Relaxed surfaces of BeZn2Si3As6 (I-42d)

Miller indices refer to the conventional cell with roughly a = 5.5 Å, c = 32.5 Å. A slab's termination, or an adsorbate's site, needn't be the most stable one. Unless it was free, the lattice is the bulk crystal's, which may come from another functional.

A (110) slab (36 As, 6 Be, 18 Si and 12 Zn atoms), relaxed in r2SCAN:
72
Lattice="7.794 0 0 -3.897 16.2896 0 0 0 23.7931" pbc="T T F"
As 2.025 1.22 6.596
As 1.894 12.254 6.572
As 5.768 7 6.817
As 2.045 6.874 6.946
As -1.868 12.383 6.944
As 5.859 1.335 6.974
Zn 3.847 11.145 7.421
Si 0.155 0.316 7.493
Be 3.84 0.25 7.522
Zn -0.082 5.776 7.467
Si 4.022 5.775 7.514
Si 0.103 11.223 7.459
Zn 1.885 2.421 8.794
Zn 1.911 13.442 8.777
As 3.86 3.905 8.873
Be 5.814 8.045 8.897
As -0.072 9.371 8.85
Si 5.836 2.6 8.959
As -0.019 3.944 9.019
Si 1.941 8.097 8.95
Si -1.977 13.549 8.987
As -0.037 14.905 9.025
As 3.948 9.375 9.053
As 3.883 14.903 9.067
As 5.902 6.753 10.804
As 1.914 1.188 10.937
As 5.879 1.225 10.908
Si 0.013 5.343 10.944
Zn 3.865 5.396 10.87
As 1.885 6.799 10.945
Zn -0.01 10.762 10.905
As -1.983 12.164 10.924
As 1.99 12.15 10.891
Si 3.901 10.767 10.972
Si 0.015 16.188 11.004
Be 3.868 16.211 10.97
Si 1.952 2.622 12.822
Si 5.86 8.043 12.789
Be 1.919 8.066 12.823
Si 1.961 13.488 12.849
As 3.833 14.944 12.848
Zn 5.835 2.617 12.888
As 0.041 4.005 12.902
As 3.863 4.019 12.869
As 3.863 9.332 12.856
As 0.034 9.369 12.885
Zn -1.98 13.541 12.923
As 0.057 14.898 12.989
As 1.999 1.23 14.74
As 1.935 6.758 14.726
Si 3.869 5.404 14.806
As 5.808 6.76 14.768
Si -0.01 10.745 14.834
As 1.929 12.089 14.774
Si 3.89 16.242 14.843
As 5.773 1.226 14.943
As -1.985 12.05 14.92
Be -0.032 16.19 14.896
Zn -0.037 5.297 15.016
Zn 3.834 10.566 14.999
Si 5.949 3.078 16.334
Be -2.006 8.395 16.271
Si 2.103 8.46 16.3
Si -1.823 13.92 16.279
Zn 1.866 13.92 16.326
Zn 1.899 3 16.373
As 3.977 4.238 16.849
As 0.013 9.48 16.819
As 3.994 15.019 16.847
As -0.077 15.144 16.977
As -0.054 4.109 17.221
As 3.973 9.365 17.197

A (105) slab (36 As, 6 Be, 18 Si and 12 Zn atoms), relaxed in r2SCAN with the first 26 atoms held:
72
Lattice="5.5112 0 0 -2.7556 21.3351 0 0 0 26.3883" pbc="T T F"
As -1.309 21.228 11.003
Zn 2.756 19.287 11.178
As -1.345 17.317 11.316
Zn 2.756 15.347 11.455
As -1.309 13.406 11.63
Si 2.756 11.538 11.842
As 4.124 9.62 12.114
Si 2.756 7.693 12.199
As 4.133 5.78 12.343
Zn 2.756 3.789 12.507
As 4.143 1.81 12.727
Be 0 21.316 12.894
As 1.309 19.436 13.121
Si 0 17.471 13.251
As 1.345 15.537 13.42
Si 0 13.603 13.589
As 1.309 11.638 13.719
Be 0 9.758 13.946
As 1.387 7.929 14.113
Zn 0 5.95 14.334
As 1.378 3.959 14.497
Si 0 2.046 14.641
As 1.368 0.119 14.726
Si 2.756 19.536 14.998
As -1.309 17.669 15.21
Zn 2.756 15.727 15.386
As -0.951 20.844 6.816
As -1.246 16.856 7.366
Zn 0.135 0.922 7.512
Zn -2.354 19.006 7.621
As 4.249 9.403 7.725
As -1.223 13.14 7.765
Si 3.096 15.054 8.248
As 4.309 5.336 8.31
Si 3.169 11.212 8.455
Zn 3.157 7.426 8.649
As 4.011 1.698 8.974
Si -0.071 21.039 8.999
Be 3.031 3.759 9.142
As 1.334 19.132 9.182
Si -0.013 17.197 9.36
As 1.225 15.175 9.541
Be 0.016 13.272 9.768
As 1.372 11.452 9.918
Zn -0.14 9.479 10.006
As 1.337 7.533 10.25
Si -0.101 5.625 10.333
As 1.315 3.714 10.522
Si 0.027 1.766 10.834
As -1.318 13.751 15.538
As 4.14 9.882 15.77
Zn 2.675 11.838 15.782
Si 2.778 7.96 16.053
As 4.114 6.051 16.306
Si 2.686 4.154 16.509
As 4.093 2.22 16.572
Zn 2.63 0.266 16.853
As 1.382 19.63 16.911
Be 0.048 17.795 17.079
Si 0.351 10.046 17.292
As 1.221 15.898 17.303
Si -0.014 13.85 17.532
Be 0.376 6.176 17.635
As 1.481 8.143 18.017
As 1.426 11.968 17.962
Zn 0.42 2.359 18.174
Si -2.301 19.854 18.357
As 1.538 4.472 18.479
Si 3.159 15.95 18.527
As -1.205 17.921 19.033
As 1.485 0.365 19.094
As -1.531 13.991 19.274

A (106) slab (72 As, 12 Be, 36 Si and 24 Zn atoms), relaxed in r2SCAN:
144
Lattice="5.5112 0 0 0 46.4203 0 0 0 23.8039" pbc="T T F"
As 4.141 31.021 6.527
As 4.36 42.642 6.732
As 3.953 3.937 6.782
As 4.035 15.468 6.787
As 4.216 26.831 6.836
As 4.388 0.217 6.878
As 4.306 11.834 6.942
As 4.081 19.327 6.861
As 4.215 34.772 6.933
As 4.168 38.543 6.883
As 4.225 7.735 6.992
As 4.199 23.155 7.088
Zn 3.11 28.929 7.29
Zn 3.063 40.714 7.323
Zn 3.138 44.6 7.43
Zn 3.063 9.865 7.523
Si 3.111 32.78 7.451
Si 3.095 1.909 7.566
Si 2.984 5.877 7.612
Be 3.085 13.58 7.609
Si 3.078 17.327 7.602
Be 3.058 25.086 7.595
Si 3.031 36.658 7.594
Si 3.066 21.231 7.702
Si 5.362 27.012 8.826
Zn 5.312 30.936 8.756
Si 5.362 42.581 8.813
Zn 5.404 3.814 8.854
Zn 5.338 15.442 8.933
As 1.251 28.952 8.872
As 1.309 32.894 8.938
Be 5.485 34.731 8.91
As 1.169 36.652 8.908
Si 5.436 38.692 8.872
As 1.236 40.639 8.872
As 1.272 1.817 9.031
As 1.203 5.858 9.034
Si 5.426 7.854 9.035
Si 5.368 11.642 8.986
As 1.335 13.517 9.044
Zn 5.404 19.367 9.035
As 1.303 25.127 8.953
As 1.233 44.528 8.971
Be 5.387 46.377 8.978
As 1.318 17.399 9.129
Si 5.485 23.205 9.083
As 1.295 9.742 9.163
As 1.36 21.281 9.245
As 4.078 27.077 10.846
Si 2.643 28.962 10.824
As 4.118 34.673 10.753
Zn 2.724 36.664 10.847
As 4.099 38.657 10.822
As 4.02 46.37 10.841
As 4.045 3.801 10.908
As 4.052 30.875 10.871
Si 2.672 32.795 10.886
Zn 2.65 40.632 10.866
As 4.138 42.569 10.878
Si 2.648 44.42 10.89
Si 2.658 1.89 10.974
Zn 2.698 5.826 11.013
As 4.046 7.849 10.964
Be 2.654 9.691 11.024
As 4.001 11.564 10.961
Si 2.656 13.514 11.022
As 4.017 15.463 11.015
As 3.983 19.354 11.038
As 4.086 23.084 11.011
Zn 2.685 25.086 10.962
Si 2.655 17.397 11.09
Be 2.709 21.252 11.124
Be 5.464 30.884 12.68
Si 5.41 34.739 12.714
Si 5.413 3.827 12.83
Zn 5.441 27.051 12.842
As 1.33 29.053 12.793
As 1.227 32.782 12.766
As 1.262 36.673 12.789
Si 5.411 38.623 12.782
As 1.246 40.572 12.843
Be 5.41 42.446 12.78
As 1.291 44.288 12.84
Zn 5.454 46.31 12.791
As 1.289 1.916 12.896
Si 5.404 7.717 12.914
As 1.382 9.568 12.926
Zn 5.405 11.504 12.938
Si 5.427 19.341 12.918
As 1.297 21.261 12.933
As 1.264 5.767 12.963
As 1.343 13.48 12.982
Zn 5.479 15.473 12.957
Si 5.398 23.175 12.98
As 1.323 25.06 12.958
As 1.362 17.464 13.051
As 4.116 30.856 14.559
As 4.051 42.394 14.641
Si 2.729 28.932 14.721
As 4.074 34.737 14.675
As 4.028 3.899 14.773
Be 2.631 5.76 14.826
As 3.989 7.609 14.833
Zn 2.648 32.77 14.769
As 4.091 38.62 14.76
Si 2.612 40.494 14.818
Si 2.67 44.282 14.768
As 3.959 46.278 14.77
As 3.992 11.497 14.932
Si 2.68 13.444 14.931
As 3.925 15.484 14.896
Be 2.729 17.406 14.894
As 4.064 19.242 14.866
As 4.006 23.184 14.932
As 4.059 27.01 14.851
Zn 2.583 36.695 14.871
Zn 2.648 1.902 14.95
Si 2.606 9.556 14.991
Zn 2.556 21.201 15.048
Si 2.607 25.124 14.978
Si 0.31 30.905 16.102
Si 0.339 3.807 16.238
Si 0.276 15.479 16.21
Be 0.303 27.051 16.209
Si 0.322 34.809 16.202
Be 0.329 38.557 16.195
Si 0.229 46.26 16.192
Zn 0.307 42.272 16.281
Zn 0.383 7.537 16.374
Si 0.355 19.357 16.353
Zn 0.308 11.423 16.481
Zn 0.354 23.207 16.514
As 1.443 28.982 16.716
As 1.47 44.402 16.812
As 1.633 5.499 16.926
As 1.413 13.594 16.921
As 1.459 17.364 16.871
As 1.325 32.81 16.943
As 1.551 40.302 16.861
As 1.197 1.779 17.022
As 1.461 25.306 16.968
As 1.28 36.668 17.017
As 1.604 9.495 17.072
As 1.385 21.115 17.277

A (107) slab (36 As, 6 Be, 18 Si and 12 Zn atoms), relaxed in r2SCAN with the first 27 atoms held:
72
Lattice="5.5112 0 0 -2.7556 25.2472 0 0 0 24.37" pbc="T T F"
Si 0 18.931 10.237
As 1.368 20.868 10.288
Si 0 22.782 10.526
As 1.378 24.692 10.703
Zn 2.756 1.435 10.873
As 4.143 3.423 10.986
Be 2.756 5.255 11.126
As 4.065 7.147 11.215
Si 2.756 9.106 11.415
As 4.101 11.041 11.57
Si 2.756 12.975 11.726
As -1.446 14.935 11.925
Be 2.756 16.826 12.015
As -1.368 18.658 12.155
Zn 2.756 20.646 12.267
As -1.378 22.637 12.438
Si 2.756 24.546 12.615
As 1.368 1.213 12.852
Si 0 3.15 12.904
As 1.446 5.027 13.006
Zn 0 6.97 13.156
As 1.411 8.935 13.348
Zn 0 10.901 13.54
As 1.446 12.844 13.691
Si 0 14.721 13.793
As 1.368 16.657 13.844
Si 0 18.571 14.082
As 4.251 3.618 7.079
As 4.387 7.726 7.251
As 4.122 11.369 7.344
Zn 3.141 5.704 7.684
As -1.353 15.23 7.73
Si 3.483 1.519 7.821
Be 3.169 9.41 8.029
As -1.267 19.055 8.249
Si 3.153 13.158 8.277
As -1.143 22.737 8.481
Si 3.137 17.064 8.692
As 1.373 1.602 8.79
Zn -2.48 24.694 8.929
Si 0.026 3.552 9.02
Be 3.168 20.949 8.979
As 1.378 5.458 9.315
Si -0.058 7.36 9.266
As 1.42 9.241 9.449
Zn -0.09 11.159 9.495
As 1.393 13.127 9.798
Zn -0.045 15.083 9.906
As 1.399 17.005 10.205
As 1.304 20.534 14.234
Zn -0.079 22.544 14.5
As 1.353 24.515 14.559
Be 2.718 1.135 14.709
As 4.074 2.978 14.828
Si 2.677 4.918 15.067
As 4.052 6.869 15.154
Si 2.683 8.772 15.314
As 3.811 10.837 15.402
Be 2.644 12.788 15.545
Zn 3.179 16.527 15.549
Si 3.077 20.443 15.682
As -1.14 14.276 15.823
Si -2.353 24.373 16.022
As -1.139 18.55 16.17
Zn 0.445 2.857 16.377
Si 0.195 10.855 16.639
As -1.449 22.291 16.638
Zn 0.344 6.721 16.722
As 1.703 0.769 16.8
As 0.808 13.058 17.088
As 1.688 4.774 17.164
As 1.382 8.939 17.294
